Relaxed structures from a DFT study of the step O-H* + Hf(NEtMe)4 → O-Hf(NEtMe)3* + HNEtMe on Ge(100)-(2×1), with one OH and one H on each dimer, and every OH on the same side of the row

They can include metastable forms, forms that only their symmetry keeps from distorting, and reference structures, such as a clean host or a free molecule. Many lattices were held, and may come from another functional. Learned potentials proposed many of the starting structures, and made any amorphous part.

A slab (9 C, 56 Ge, 47 H, 1 Hf, 3 N and 4 O atoms), relaxed in r2SCAN+rVV10 with the first 32 atoms held:
120
Lattice="11.3135 0 0 0 11.3135 0 0 0 26" pbc="T T F"
H 3.678 0.85 4.762
H 9.329 0.845 4.75
H 4.81 1.982 4.755
H 10.466 1.981 4.755
H 0.845 3.673 4.75
H 6.507 3.678 4.761
H 1.98 4.81 4.755
H 7.639 4.81 4.755
H 3.673 6.502 4.75
H 9.335 6.507 4.762
H 4.809 7.638 4.755
H 10.467 7.639 4.755
H 0.85 9.335 4.762
H 6.502 9.33 4.75
H 1.982 10.467 4.755
H 7.637 10.466 4.755
Ge 2.828 0 5.69
Ge 8.485 0 5.69
Ge 0 2.828 5.69
Ge 5.657 2.828 5.69
Ge 2.828 5.657 5.69
Ge 8.485 5.657 5.69
Ge 0 8.485 5.69
Ge 5.657 8.485 5.69
Ge 1.414 1.414 7.104
Ge 7.071 1.414 7.104
Ge 4.243 4.243 7.104
Ge 9.899 4.243 7.104
Ge 1.414 7.071 7.104
Ge 7.071 7.071 7.104
Ge 4.243 9.899 7.104
Ge 9.899 9.899 7.104
Ge 11.294 0.023 8.518
Ge 2.804 2.848 8.512
Ge 8.511 2.802 8.513
Ge 0.019 5.64 8.517
Ge 5.635 5.682 8.515
Ge 2.839 8.472 8.52
Ge 8.463 8.503 8.514
Ge 5.682 11.291 8.513
Ge 4.242 1.411 9.84
Ge 7.077 4.242 9.84
Ge 9.9 7.077 9.857
Ge 1.409 9.909 9.869
Ge 9.904 1.411 10.017
Ge 1.406 4.236 10.004
Ge 4.236 7.074 10.005
Ge 7.075 9.897 10.008
Ge 2.85 -0.001 11.236
Ge 5.658 2.828 11.199
Ge 8.507 5.632 11.22
Ge 11.294 8.501 11.243
Ge 0.005 2.824 11.482
Ge 2.816 5.654 11.454
Ge 5.654 8.486 11.46
Ge 8.492 11.305 11.476
Ge 6.99 1.483 12.743
Ge 4.303 4.163 12.746
Ge 7.143 6.986 12.734
Ge 1.504 1.345 12.784
Ge 9.833 4.302 12.809
Ge 1.327 7.134 12.757
Ge 9.96 9.838 12.837
Ge 4.182 9.96 12.797
Ge 5.167 0.512 14.044
Ge 3.394 2.304 14.045
Ge 7.943 3.324 14.028
Ge 6.185 5.121 13.988
Ge 8.989 7.929 14.033
Ge 2.32 8.958 14.034
Ge 0.575 10.78 14.048
Ge 10.801 6.177 14.056
H 5.606 0.167 15.486
H 8.247 2.911 15.486
H 11.214 5.847 15.507
H 2.682 8.517 15.469
O 0.266 0.014 15.702
O 3.094 2.991 15.679
O 5.795 5.712 15.663
O 8.443 8.372 15.708
H 7.715 7.791 15.966
H 5.125 5.143 16.063
H 10.131 3.716 16.232
H 3.092 10.911 16.196
H 2.762 2.345 16.349
H 0.49 3.151 16.351
C 10.911 3.413 16.945
H 0.386 8.356 17.122
C 3.31 10.677 17.244
H 4.21 10.058 17.261
Hf 0.42 0.746 17.505
H 11.186 4.305 17.532
H 9.785 9.898 17.462
H 10.235 7.494 17.613
H 2.481 10.07 17.632
H 4.366 1.193 17.66
N 10.479 2.312 17.79
H 8.52 3.042 17.858
C 10.995 8.204 17.948
C 3.494 0.636 18.046
N 2.305 1.48 17.999
C 10.343 9.529 18.332
H 3.351 3.282 18.406
C 9.29 2.649 18.545
H 8.451 0.659 18.627
C 2.506 2.69 18.789
H 1.615 3.321 18.767
H 0.227 7.757 18.784
N 11.288 10.554 18.765
H 3.734 0.385 19.094
H 9.595 9.364 19.125
H 9.514 3.475 19.243
C 8.726 1.468 19.31
H 2.724 2.448 19.84
H 7.832 1.766 19.864
H 9.457 1.07 20.019
H 1.179 9.391 20.084
C 0.57 10.307 20.06
H 1.225 11.139 20.343
H 11.113 10.209 20.841

A slab (9 C, 56 Ge, 47 H, 1 Hf, 3 N and 4 O atoms), relaxed in rev-vdW-DF2 with the first 32 atoms held:
120
Lattice="11.3135 0 0 0 11.3135 0 0 0 26" pbc="T T F"
H 3.678 0.85 4.762
H 9.329 0.845 4.75
H 4.81 1.982 4.755
H 10.466 1.981 4.755
H 0.845 3.673 4.75
H 6.507 3.678 4.761
H 1.98 4.81 4.755
H 7.639 4.81 4.755
H 3.673 6.502 4.75
H 9.335 6.507 4.762
H 4.809 7.638 4.755
H 10.467 7.639 4.755
H 0.85 9.335 4.762
H 6.502 9.33 4.75
H 1.982 10.467 4.755
H 7.637 10.466 4.755
Ge 2.828 0 5.69
Ge 8.485 0 5.69
Ge 0 2.828 5.69
Ge 5.657 2.828 5.69
Ge 2.828 5.657 5.69
Ge 8.485 5.657 5.69
Ge 0 8.485 5.69
Ge 5.657 8.485 5.69
Ge 1.414 1.414 7.104
Ge 7.071 1.414 7.104
Ge 4.243 4.243 7.104
Ge 9.899 4.243 7.104
Ge 1.414 7.071 7.104
Ge 7.071 7.071 7.104
Ge 4.243 9.899 7.104
Ge 9.899 9.899 7.104
Ge 11.298 0.02 8.559
Ge 2.806 2.846 8.553
Ge 8.508 2.801 8.555
Ge 0.019 5.645 8.557
Ge 5.639 5.679 8.556
Ge 2.834 8.475 8.562
Ge 8.465 8.502 8.555
Ge 5.678 11.298 8.554
Ge 4.244 1.418 9.931
Ge 7.08 4.242 9.927
Ge 9.907 7.085 9.942
Ge 1.411 9.913 9.963
Ge 9.906 1.41 10.088
Ge 1.407 4.237 10.075
Ge 4.234 7.072 10.072
Ge 7.075 9.901 10.075
Ge 5.65 2.845 11.337
Ge 8.527 5.621 11.339
Ge 11.283 8.518 11.382
Ge 2.862 11.312 11.369
Ge 0.009 2.822 11.588
Ge 2.815 5.655 11.561
Ge 5.652 8.489 11.556
Ge 8.49 11.307 11.581
Ge 1.507 1.353 12.939
Ge 6.994 1.481 12.893
Ge 4.285 4.176 12.928
Ge 7.147 6.99 12.852
Ge 1.33 7.133 12.904
Ge 9.849 4.289 12.972
Ge 9.943 9.858 13.018
Ge 4.198 9.95 12.96
Ge 5.182 0.505 14.248
Ge 7.956 3.31 14.23
Ge 6.193 5.146 14.174
Ge 8.965 7.926 14.233
Ge 2.331 8.945 14.229
Ge 0.578 10.792 14.243
Ge 3.384 2.31 14.258
Ge 10.816 6.172 14.252
H 5.656 0.144 15.699
H 8.268 2.871 15.702
H 11.264 5.835 15.713
H 2.706 8.479 15.677
O 0.279 0.045 15.908
O 3.056 3.01 15.895
O 5.857 5.852 15.852
O 8.357 8.335 15.924
H 7.607 7.742 16.135
H 5.22 5.291 16.333
H 10.09 3.777 16.508
H 3.14 10.882 16.464
H 2.752 2.349 16.583
H 0.465 3.211 16.595
C 10.885 3.454 17.21
H 0.431 8.303 17.381
C 3.337 10.66 17.528
H 4.249 10.045 17.57
Hf 0.417 0.759 17.727
H 9.789 9.845 17.652
H 11.162 4.339 17.825
H 10.262 7.438 17.863
H 2.5 10.046 17.907
H 4.391 1.187 17.959
N 10.461 2.325 18.029
H 8.498 3.068 18.108
N 2.313 1.485 18.249
C 11.017 8.166 18.2
C 3.5 0.63 18.326
C 10.345 9.497 18.543
H 3.367 3.284 18.703
H 8.386 0.645 18.772
C 9.262 2.634 18.79
H 1.609 3.337 19.015
N 11.27 10.548 18.973
C 2.499 2.691 19.057
H 0.237 7.735 19.063
H 9.58 9.337 19.335
H 3.714 0.384 19.389
C 8.671 1.424 19.498
H 9.485 3.433 19.533
H 7.768 1.715 20.059
H 2.686 2.437 20.121
H 9.39 0.98 20.204
H 1.164 9.424 20.343
C 0.536 10.336 20.289
H 1.176 11.19 20.57
H 11.06 10.24 21.063

A slab (9 C, 56 Ge, 47 H, 1 Hf, 3 N and 4 O atoms), relaxed in PBEsol with the first 32 atoms held:
120
Lattice="11.3135 0 0 0 11.3135 0 0 0 26" pbc="T T F"
H 3.678 0.85 4.762
H 9.329 0.845 4.75
H 4.81 1.982 4.755
H 10.466 1.981 4.755
H 0.845 3.673 4.75
H 6.507 3.678 4.761
H 1.98 4.81 4.755
H 7.639 4.81 4.755
H 3.673 6.502 4.75
H 9.335 6.507 4.762
H 4.809 7.638 4.755
H 10.467 7.639 4.755
H 0.85 9.335 4.762
H 6.502 9.33 4.75
H 1.982 10.467 4.755
H 7.637 10.466 4.755
Ge 2.828 0 5.69
Ge 8.485 0 5.69
Ge 0 2.828 5.69
Ge 5.657 2.828 5.69
Ge 2.828 5.657 5.69
Ge 8.485 5.657 5.69
Ge 0 8.485 5.69
Ge 5.657 8.485 5.69
Ge 1.414 1.414 7.104
Ge 7.071 1.414 7.104
Ge 4.243 4.243 7.104
Ge 9.899 4.243 7.104
Ge 1.414 7.071 7.104
Ge 7.071 7.071 7.104
Ge 4.243 9.899 7.104
Ge 9.899 9.899 7.104
Ge 11.293 0.022 8.529
Ge 2.805 2.849 8.523
Ge 8.509 2.801 8.526
Ge 0.023 5.64 8.526
Ge 5.635 5.681 8.525
Ge 2.837 8.472 8.533
Ge 8.464 8.505 8.524
Ge 5.681 11.296 8.526
Ge 4.242 1.417 9.871
Ge 7.072 4.239 9.865
Ge 9.908 7.084 9.876
Ge 1.406 9.908 9.897
Ge 9.904 1.41 10.037
Ge 1.409 4.237 10.025
Ge 4.235 7.071 10.025
Ge 7.081 9.905 10.026
Ge 8.518 5.628 11.237
Ge 2.849 -0.001 11.271
Ge 5.654 2.835 11.256
Ge 11.29 8.507 11.293
Ge 0.01 2.819 11.507
Ge 2.821 5.649 11.489
Ge 5.657 8.491 11.475
Ge 8.498 11.305 11.514
Ge 7.156 6.996 12.742
Ge 1.51 1.349 12.831
Ge 6.995 1.482 12.797
Ge 4.294 4.166 12.824
Ge 9.839 4.3 12.834
Ge 1.333 7.13 12.799
Ge 4.19 9.959 12.828
Ge 9.962 9.846 12.906
Ge 6.203 5.149 14.024
Ge 5.163 0.508 14.095
Ge 3.391 2.295 14.125
Ge 7.948 3.339 14.074
Ge 10.803 6.169 14.097
Ge 8.988 7.914 14.089
Ge 2.331 8.958 14.073
Ge 0.597 10.778 14.111
H 2.696 8.532 15.528
H 5.591 0.144 15.552
H 8.272 2.966 15.556
H 11.196 5.817 15.564
O 5.898 5.826 15.705
O 3.066 2.931 15.767
O 8.423 8.279 15.79
O 0.335 11.274 15.795
H 7.678 7.676 15.991
H 5.287 5.242 16.192
H 10.191 3.532 16.258
H 0.587 3.035 16.429
H 3.215 10.774 16.359
H 2.793 2.249 16.461
C 10.981 3.29 17.004
C 3.412 10.599 17.433
H 4.312 9.967 17.499
Hf 0.529 0.667 17.603
H 11.219 4.229 17.552
H 0.511 8.075 17.645
H 9.924 9.725 17.589
H 4.485 1.131 17.765
H 2.564 10.014 17.844
N 10.583 2.222 17.899
H 8.58 2.834 17.917
N 2.416 1.445 18.067
H 10.255 7.354 18.086
C 3.595 0.595 18.168
C 11.026 8.074 18.408
H 3.466 3.25 18.478
C 10.417 9.463 18.546
C 9.385 2.548 18.634
C 2.595 2.665 18.842
H 1.703 3.309 18.773
H 8.659 0.523 18.923
N 0.056 10.507 18.894
H 3.824 0.398 19.241
H 9.563 3.46 19.25
H 9.606 9.438 19.309
H 0.143 7.712 19.356
C 8.899 1.42 19.519
H 2.773 2.441 19.916
H 7.99 1.723 20.065
C 0.609 10.387 20.224
H 9.667 1.133 20.258
H 1.204 9.461 20.364
H 1.279 11.239 20.445
H 11.121 10.383 20.996
